Relaxed surfaces of Bi2Co2O7 (Fd-3m)

Miller indices refer to the conventional cell with roughly a = 9.9 Å. A slab's termination, or an adsorbate's site, needn't be the most stable one. Unless it was free, the lattice is the bulk crystal's, which may come from another functional.

A (100) slab (8 Bi, 8 Co and 28 O atoms, net moment 3.7 μB), relaxed in RPBE with the first 18 atoms held:
44
Lattice="7.1923 0 0 0 7.1923 0 0 0 24.6315" pbc="T T F"
O 1.798 3.596 10.523
O 1.798 0 11.044
O 3.965 2.167 11.044
O 6.824 2.167 11.044
O 3.965 5.026 11.044
O 6.824 5.026 11.044
O 5.394 0 11.566
Bi 1.798 1.798 12.316
Co 5.394 1.798 12.316
Bi 1.798 5.394 12.316
Co 5.394 5.394 12.316
O 5.394 3.596 13.066
O 3.965 1.43 13.587
O 6.824 1.43 13.587
O 1.798 3.596 13.587
O 3.965 5.763 13.587
O 6.824 5.763 13.587
O 1.798 0 14.108
Bi 5.394 2.466 7.468
O 5.394 0.349 8.014
Co 1.798 5.201 8.018
O 1.798 6.916 8.104
O 0.178 4.852 8.423
O 3.418 4.852 8.423
O 0.161 2.217 8.56
O 3.435 2.217 8.56
O 5.394 3.674 9.253
Bi 3.693 0.181 9.523
Bi 7.095 0.181 9.523
Co 3.656 3.588 9.913
Co 7.132 3.588 9.913
Co 3.656 7.184 14.719
Co 7.132 7.184 14.719
Bi 3.693 3.777 15.109
Bi 7.095 3.777 15.109
O 5.394 0.078 15.379
O 0.161 5.813 16.072
O 3.435 5.813 16.072
O 0.178 1.256 16.208
O 3.418 1.256 16.208
O 1.798 3.32 16.527
Co 1.798 1.604 16.613
O 5.394 3.945 16.617
Bi 5.394 6.063 17.163

A (100) slab (8 Bi, 8 Co and 28 O atoms, net moment 3.6 μB), relaxed in RPBE with the first 24 atoms held:
44
Lattice="7.1923 0 0 0 7.1923 0 0 0 24.6315" pbc="T T F"
Bi 5.394 2.466 6.218
O 5.394 0.349 6.764
Co 1.798 5.201 6.768
O 1.798 6.916 6.854
O 0.178 4.852 7.173
O 3.418 4.852 7.173
O 0.161 2.217 7.31
O 3.435 2.217 7.31
O 5.394 3.674 8.003
Bi 3.693 0.181 8.273
Bi 7.095 0.181 8.273
Co 3.656 3.588 8.663
Co 7.132 3.588 8.663
O 1.798 3.596 9.273
O 1.798 0 9.794
O 3.965 2.167 9.794
O 6.824 2.167 9.794
O 3.965 5.026 9.794
O 6.824 5.026 9.794
O 5.394 0 10.316
Bi 1.798 1.798 11.066
Co 5.394 1.798 11.066
Bi 1.798 5.394 11.066
Co 5.394 5.394 11.066
O 5.394 3.612 11.854
O 3.937 1.404 12.228
O 6.851 1.404 12.228
O 3.943 5.739 12.253
O 6.846 5.739 12.253
O 1.798 3.679 12.518
O 1.798 7.17 12.751
Co 3.655 7.167 13.379
Co 7.134 7.167 13.379
Bi 3.695 3.757 13.883
Bi 7.093 3.757 13.883
O 5.394 0.066 14.024
O 0.16 5.819 14.755
O 3.436 5.819 14.755
O 0.171 1.263 14.867
O 3.426 1.263 14.867
Co 1.798 1.562 15.305
O 1.798 3.277 15.327
O 5.394 3.984 15.427
Bi 5.394 6.113 15.858

A (100) slab with OH added as an adsorbate (8 Bi, 8 Co, 1 H and 29 O atoms, net moment 3 μB), relaxed in RPBE with the first 24 atoms held:
46
Lattice="7.1923 0 0 0 7.1923 0 0 0 24.6315" pbc="T T F"
Bi 5.394 2.466 6.218
O 5.394 0.349 6.764
Co 1.798 5.201 6.768
O 1.798 6.916 6.854
O 0.178 4.852 7.173
O 3.418 4.852 7.173
O 0.161 2.217 7.31
O 3.435 2.217 7.31
O 5.394 3.674 8.003
Bi 3.693 0.181 8.273
Bi 7.095 0.181 8.273
Co 3.656 3.588 8.663
Co 7.132 3.588 8.663
O 1.798 3.596 9.273
O 1.798 0 9.794
O 3.965 2.167 9.794
O 6.824 2.167 9.794
O 3.965 5.026 9.794
O 6.824 5.026 9.794
O 5.394 0 10.316
Bi 1.798 1.798 11.066
Co 5.394 1.798 11.066
Bi 1.798 5.394 11.066
Co 5.394 5.394 11.066
O 5.394 3.604 11.832
O 3.927 1.411 12.221
O 6.861 1.412 12.222
O 3.964 5.752 12.26
O 6.825 5.752 12.26
O 1.798 3.684 12.53
O 1.798 7.129 12.719
Co 3.624 7.186 13.386
Co 7.164 7.186 13.386
Bi 3.653 3.736 13.929
Bi 7.134 3.735 13.928
O 5.394 0.18 14.081
O 0.38 1.313 14.726
O 3.216 1.313 14.725
O 0.15 5.835 14.764
O 3.446 5.835 14.764
O 1.797 3.378 15.413
O 5.394 3.962 15.44
Co 1.798 1.609 15.664
Bi 5.394 6.108 15.859
O 1.799 1.527 17.449
H 1.801 2.423 17.833

A (100) slab with O2H added as an adsorbate (8 Bi, 8 Co, 1 H and 30 O atoms, net moment 2.5 μB), relaxed in RPBE with the first 24 atoms held:
47
Lattice="7.1923 0 0 0 7.1923 0 0 0 24.6315" pbc="T T F"
Bi 5.394 2.466 6.218
O 5.394 0.349 6.764
Co 1.798 5.201 6.768
O 1.798 6.916 6.854
O 0.178 4.852 7.173
O 3.418 4.852 7.173
O 0.161 2.217 7.31
O 3.435 2.217 7.31
O 5.394 3.674 8.003
Bi 3.693 0.181 8.273
Bi 7.095 0.181 8.273
Co 3.656 3.588 8.663
Co 7.132 3.588 8.663
O 1.798 3.596 9.273
O 1.798 0 9.794
O 3.965 2.167 9.794
O 6.824 2.167 9.794
O 3.965 5.026 9.794
O 6.824 5.026 9.794
O 5.394 0 10.316
Bi 1.798 1.798 11.066
Co 5.394 1.798 11.066
Bi 1.798 5.394 11.066
Co 5.394 5.394 11.066
O 5.397 3.603 11.835
O 3.932 1.409 12.238
O 6.852 1.407 12.218
O 6.836 5.749 12.252
O 3.959 5.751 12.271
O 1.81 3.673 12.508
O 1.798 7.154 12.732
Co 3.627 7.185 13.399
Co 7.154 7.182 13.382
Bi 3.66 3.677 13.923
Bi 7.128 3.719 13.88
O 5.393 0.124 14.075
O 0.296 1.315 14.75
O 0.18 5.816 14.733
O 3.302 1.281 14.815
O 3.432 5.804 14.788
O 1.795 3.309 15.301
O 5.412 3.959 15.398
Co 1.768 1.557 15.614
Bi 5.457 6.087 15.866
H 2.526 6.132 16.1
O 1.85 0.525 17.039
O 2.305 6.374 17.076

A (100) slab (8 Bi, 8 Co and 28 O atoms, net moment 0.5 μB), relaxed in RPBE with the first 24 atoms held:
44
Lattice="7.1923 0 0 0 7.1923 0 0 0 24.6315" pbc="T T F"
Bi 5.394 2.466 6.218
O 5.394 0.349 6.764
Co 1.798 5.201 6.768
O 1.798 6.916 6.854
O 0.178 4.852 7.173
O 3.418 4.852 7.173
O 0.161 2.217 7.31
O 3.435 2.217 7.31
O 5.394 3.674 8.003
Bi 3.693 0.181 8.273
Bi 7.095 0.181 8.273
Co 3.656 3.588 8.663
Co 7.132 3.588 8.663
O 1.798 3.596 9.273
O 1.798 0 9.794
O 3.965 2.167 9.794
O 6.824 2.167 9.794
O 3.965 5.026 9.794
O 6.824 5.026 9.794
O 5.394 0 10.316
Bi 1.798 1.798 11.066
Co 5.394 1.798 11.066
Bi 1.798 5.394 11.066
Co 5.394 5.394 11.066
O 5.394 3.612 11.856
O 3.928 1.408 12.237
O 6.858 1.409 12.238
O 3.956 5.738 12.264
O 6.831 5.738 12.266
O 1.797 3.683 12.512
O 1.798 7.14 12.737
Co 3.637 7.171 13.396
Co 7.151 7.172 13.398
Bi 3.692 3.761 13.858
Bi 7.095 3.762 13.853
O 5.394 0.136 14.078
O 0.144 5.797 14.755
O 3.451 5.796 14.751
O 0.322 1.182 14.861
O 3.276 1.183 14.859
O 1.802 3.334 15.382
O 5.394 3.948 15.419
Co 1.799 1.639 15.506
Bi 5.394 6.072 15.859
